Relaxed structures: I4/mcm CuAl2(101) on I4/m Ti5Te4(110)

6 cells of CuAl2(101) on 5 of Ti5Te4(110), with [010] along [1-15]; the film is strained by −0.9% and −1.8% in the plane and +1.7% along its normal. The learned potential PET-MAD placed the film on the substrate, for up to three pairs of terminations. DFT then relaxed up to 6 Å on each side of the interface, with the rest of the substrate held and the rest of the film rigid, and the same atoms of each slab alone.

The interface (84 Al, 42 Cu, 40 Te and 50 Ti atoms), relaxed in r2SCAN+rVV10:
216
Lattice="-9.3441 -7.1785 0 9.3441 -7.1785 0 0 0 40.32" pbc="T T F"
Te -5.607 -8.763 7.18
Te -1.87 -8.763 7.18
Te 1.868 -8.763 7.18
Te 5.605 -8.763 7.18
Te -0.001 -1.585 7.18
Ti -7.478 -6.796 7.703
Ti -3.74 -6.795 7.703
Ti -0.002 -6.796 7.703
Ti 3.735 -6.795 7.703
Ti 7.473 -6.796 7.703
Te -0.001 -11.959 7.961
Te -5.607 -4.78 7.961
Te -1.87 -4.78 7.961
Te 1.868 -4.78 7.961
Te 5.605 -4.78 7.961
Ti -3.737 -9.469 9.153
Ti 0.001 -9.469 9.153
Ti 3.739 -9.469 9.153
Ti -1.868 -2.291 9.153
Ti 1.87 -2.291 9.153
Ti -5.607 -7.214 9.666
Ti -1.869 -7.214 9.666
Ti 1.868 -7.214 9.666
Ti 5.606 -7.214 9.666
Ti -0.001 -0.035 9.666
Ti -1.868 -12.137 10.037
Ti 1.87 -12.137 10.037
Ti -3.737 -4.959 10.037
Ti 0.001 -4.959 10.037
Ti 3.738 -4.959 10.037
Te -5.607 -9.633 11.213
Te -1.869 -9.633 11.213
Te 1.868 -9.633 11.213
Te 5.606 -9.633 11.213
Te 0 -2.454 11.213
Ti -7.475 -7.633 11.828
Ti -3.738 -7.633 11.828
Ti 0 -7.633 11.828
Ti 3.738 -7.633 11.828
Ti 7.475 -7.633 11.828
Te 0 -12.767 12.029
Te -5.606 -5.589 12.029
Te -1.869 -5.589 12.029
Te 1.869 -5.589 12.029
Te 5.606 -5.589 12.029
Te -3.738 -8.768 14.361
Te 0 -8.768 14.361
Te 3.738 -8.768 14.361
Te -1.869 -1.59 14.361
Te 1.869 -1.59 14.361
Ti 0 -13.903 14.562
Ti -5.606 -6.724 14.562
Ti -1.869 -6.724 14.562
Ti 1.869 -6.724 14.562
Ti 5.606 -6.724 14.562
Te -1.864 -11.94 15.173
Te 1.883 -11.927 15.152
Te 0.007 -4.756 15.162
Te 3.732 -4.756 15.162
Te -3.754 -4.742 15.176
Ti -5.629 -9.411 16.331
Ti -1.821 -9.412 16.311
Ti 1.862 -9.397 16.33
Ti 0.009 -2.226 16.315
Ti 5.545 -9.383 16.381
Ti -7.489 -7.184 16.753
Ti -3.672 -7.167 16.783
Ti -0.015 -7.196 16.782
Ti 3.698 -7.162 16.812
Ti 7.518 -7.188 16.785
Ti 0.039 -12.089 17.169
Ti 5.582 -4.978 17.18
Ti -1.875 -4.908 17.165
Ti 1.888 -4.926 17.188
Ti -5.619 -4.846 17.203
Te -3.716 -9.637 18.292
Te 0.011 -9.588 18.385
Te 3.67 -9.502 18.448
Te -1.87 -2.445 18.353
Te 1.856 -2.402 18.374
Ti -5.485 -7.69 18.96
Te -0.041 -5.522 19.04
Te 1.907 -12.864 19.125
Te -1.845 -12.691 19.101
Ti -2.018 -7.658 19.147
Ti 5.761 -7.641 19.083
Te 3.733 -5.621 19.224
Te -3.759 -5.492 19.163
Ti -0.13 -0.512 19.208
Ti 1.71 -7.608 19.404
Al -0.071 -12.56 21.346
Al 4.846 -9.048 21.299
Cu -4.14 -8.845 21.252
Al 0.01 -2.89 21.312
Al -0.414 -7.79 21.406
Al -5.297 -6.549 21.418
Al 4.657 -4.034 21.426
Cu 0.466 -10.173 21.521
Cu 5.077 -6.614 21.52
Cu 0.436 -5.381 21.545
Al -6.631 -8.938 21.62
Al 7.336 -7.822 21.61
Cu -4.208 -4.297 21.598
Cu 0.497 -0.593 21.654
Al -2.053 -10.185 21.808
Al 2.581 -11.411 21.974
Al 2.494 -6.647 22.02
Al -2.103 -5.505 22.08
Al 2.033 -4.007 23.044
Al 1.962 -8.986 23.129
Al 6.648 -5.338 23.092
Al -2.612 -2.878 23.078
Al -2.743 -7.848 23.162
Al -7.391 -6.572 23.231
Cu 4.185 -10.18 23.444
Cu 4.129 -5.379 23.414
Cu -0.486 -4.184 23.442
Cu -0.59 -13.781 23.47
Cu -0.531 -9.043 23.511
Cu -5.201 -7.858 23.503
Al 0.167 -11.385 23.846
Al 4.794 -7.774 23.785
Al 0.134 -6.606 23.803
Al -4.467 -5.441 23.806
Al -4.525 -10.152 23.889
Al 0.137 -1.778 23.87
Al 2.582 -11.422 24.997
Al -2.129 -10.242 25
Al -6.818 -9.027 25.04
Al 7.177 -7.827 25.023
Al 2.537 -6.644 24.989
Al -2.101 -5.44 25.021
Cu -1.456 -12.623 25.371
Cu 3.243 -9.032 25.36
Cu -1.431 -7.845 25.383
Cu -6.11 -6.633 25.375
Cu 3.212 -4.261 25.354
Cu -1.451 -3.041 25.353
Al 0.732 -9.109 25.698
Al -3.953 -7.897 25.716
Al -8.638 -6.697 25.722
Al 5.383 -5.513 25.658
Al 0.724 -4.296 25.668
Al -3.934 -3.114 25.669
Al 0.147 -11.401 26.933
Al -4.525 -10.205 26.933
Al 4.819 -7.812 26.933
Al 0.147 -6.616 26.933
Al -4.525 -5.419 26.933
Al 0.147 -1.83 26.933
Cu -2.362 -11.466 27.251
Cu 2.31 -7.877 27.251
Cu -2.362 -6.681 27.251
Cu -7.035 -5.484 27.251
Cu 2.31 -3.091 27.251
Cu -2.362 -1.895 27.251
Al 3.002 -10.268 27.58
Al -1.67 -9.072 27.58
Al -6.343 -7.876 27.58
Al 7.674 -6.679 27.58
Al 3.002 -5.483 27.58
Al -1.67 -4.286 27.58
Al 0.718 -9.083 28.818
Al -3.954 -7.887 28.818
Al -8.626 -6.69 28.818
Al 5.39 -5.494 28.818
Al 0.718 -4.298 28.818
Al -3.954 -3.101 28.818
Cu 1.399 -11.478 29.134
Cu -3.273 -10.282 29.134
Cu 6.071 -7.889 29.134
Cu 1.399 -6.693 29.134
Cu -3.273 -5.496 29.134
Cu 1.399 -1.907 29.134
Al -1.101 -11.547 29.481
Al 3.571 -7.958 29.481
Al -1.101 -6.761 29.481
Al -5.773 -5.565 29.481
Al 3.571 -3.172 29.481
Al -1.101 -1.975 29.481
Al 2.965 -10.287 30.702
Al -1.707 -9.091 30.702
Al -6.379 -7.894 30.702
Al 7.638 -6.698 30.702
Al 2.965 -5.502 30.702
Al -1.707 -4.305 30.702
Cu 0.462 -10.276 31.026
Cu -4.21 -9.08 31.026
Cu 5.134 -6.687 31.026
Cu 0.462 -5.49 31.026
Cu -4.21 -4.294 31.026
Cu 0.462 -0.705 31.026
Al 1.106 -12.653 31.387
Al -3.566 -11.457 31.387
Al 5.778 -9.064 31.387
Al 1.106 -7.867 31.387
Al -3.566 -6.671 31.387
Al 1.106 -3.082 31.387
Al -1.11 -11.395 32.643
Al 3.562 -7.805 32.643
Al -1.11 -6.609 32.643
Al -5.782 -5.412 32.643
Al 3.562 -3.02 32.643
Al -1.11 -1.823 32.643
Cu -0.514 -13.808 32.998
Cu 4.159 -10.219 32.998
Cu -0.513 -9.023 32.998
Cu -5.186 -7.826 32.998
Cu 4.159 -5.433 32.998
Cu -0.514 -4.237 32.998
Al 1.771 -9.91 33.178
Al -2.901 -8.714 33.178
Al -7.573 -7.518 33.178
Al 6.443 -6.321 33.178
Al 1.771 -5.125 33.178
Al -2.901 -3.928 33.178

The strained slab of I4/mcm CuAl2(101) alone (84 Al and 42 Cu atoms), relaxed in r2SCAN+rVV10:
126
Lattice="-9.3441 -7.1785 0 9.3441 -7.1785 0 0 0 25.6" pbc="T T F"
Al 0.048 -12.567 6.801
Al 4.716 -8.978 6.802
Al 0.043 -7.781 6.802
Al -4.625 -6.585 6.801
Al 4.72 -4.193 6.801
Al 0.046 -2.996 6.802
Cu 0.406 -10.189 7.067
Cu -4.266 -8.993 7.067
Cu 5.078 -6.601 7.068
Cu 0.406 -5.404 7.068
Cu -4.266 -4.207 7.067
Cu 0.406 -0.618 7.067
Al 2.604 -11.367 7.375
Al -2.068 -10.171 7.376
Al -6.741 -8.975 7.376
Al 7.275 -7.779 7.376
Al 2.603 -6.582 7.376
Al -2.068 -5.386 7.375
Al 1.952 -8.919 8.64
Al -2.72 -7.722 8.64
Al -7.392 -6.526 8.64
Al 6.624 -5.33 8.64
Al 1.952 -4.133 8.64
Al -2.72 -2.937 8.64
Cu -0.563 -13.753 9.021
Cu 4.109 -10.164 9.022
Cu -0.563 -8.968 9.022
Cu -5.235 -7.771 9.021
Cu 4.109 -5.379 9.021
Cu -0.563 -4.182 9.022
Al 0.084 -11.349 9.314
Al -4.588 -10.153 9.314
Al 4.756 -7.76 9.314
Al 0.085 -6.563 9.315
Al -4.588 -5.367 9.314
Al 0.084 -1.778 9.314
Al 2.491 -11.383 10.545
Al -2.181 -10.186 10.545
Al -6.853 -8.99 10.545
Al 7.163 -7.793 10.545
Al 2.491 -6.597 10.545
Al -2.181 -5.401 10.545
Cu -1.485 -12.576 10.907
Cu 3.187 -8.987 10.907
Cu -1.485 -7.791 10.907
Cu -6.157 -6.594 10.907
Cu 3.187 -4.201 10.907
Cu -1.485 -3.005 10.907
Al 0.683 -9.061 11.224
Al -3.989 -7.865 11.224
Al -8.661 -6.668 11.224
Al 5.355 -5.472 11.224
Al 0.683 -4.276 11.224
Al -3.989 -3.079 11.224
Al 0.105 -11.365 12.479
Al -4.567 -10.168 12.479
Al 4.777 -7.776 12.479
Al 0.105 -6.579 12.479
Al -4.567 -5.383 12.479
Al 0.105 -1.794 12.479
Cu -2.404 -11.43 12.797
Cu 2.268 -7.841 12.797
Cu -2.405 -6.644 12.797
Cu -7.077 -5.448 12.797
Cu 2.267 -3.055 12.797
Cu -2.405 -1.859 12.797
Al 2.959 -10.232 13.127
Al -1.713 -9.036 13.127
Al -6.385 -7.839 13.127
Al 7.632 -6.643 13.127
Al 2.959 -5.446 13.127
Al -1.713 -4.25 13.127
Al 0.676 -13.833 14.364
Al 5.348 -10.243 14.364
Al 0.676 -9.047 14.364
Al -3.996 -7.85 14.364
Al 5.348 -5.458 14.364
Al 0.676 -4.261 14.364
Cu 1.357 -11.442 14.68
Cu -3.315 -10.245 14.68
Cu 6.029 -7.853 14.68
Cu 1.357 -6.656 14.68
Cu -3.315 -5.46 14.68
Cu 1.357 -1.871 14.68
Al -1.143 -11.51 15.028
Al 3.529 -7.921 15.028
Al -1.143 -6.725 15.028
Al -5.815 -5.528 15.028
Al 3.529 -3.136 15.028
Al -1.143 -1.939 15.028
Al 2.923 -10.251 16.248
Al -1.749 -9.054 16.248
Al -6.421 -7.858 16.248
Al 7.595 -6.662 16.248
Al 2.923 -5.465 16.248
Al -1.749 -4.269 16.248
Cu 0.42 -10.24 16.572
Cu -4.252 -9.043 16.572
Cu 5.092 -6.65 16.572
Cu 0.42 -5.454 16.572
Cu -4.252 -4.258 16.572
Cu 0.42 -0.668 16.572
Al 1.064 -12.617 16.933
Al -3.608 -11.42 16.933
Al 5.736 -9.027 16.933
Al 1.064 -7.831 16.933
Al -3.608 -6.634 16.933
Al 1.064 -3.045 16.933
Al -1.152 -11.358 18.189
Al 3.52 -7.769 18.189
Al -1.152 -6.573 18.189
Al -5.824 -5.376 18.189
Al 3.52 -2.983 18.189
Al -1.152 -1.787 18.189
Cu -0.556 -13.772 18.544
Cu 4.116 -10.183 18.544
Cu -0.556 -8.986 18.544
Cu -5.228 -7.79 18.544
Cu 4.117 -5.397 18.544
Cu -0.556 -4.2 18.544
Al 1.729 -9.874 18.725
Al -2.943 -8.678 18.725
Al -7.615 -7.481 18.725
Al 6.401 -6.285 18.725
Al 1.729 -5.088 18.725
Al -2.943 -3.892 18.725
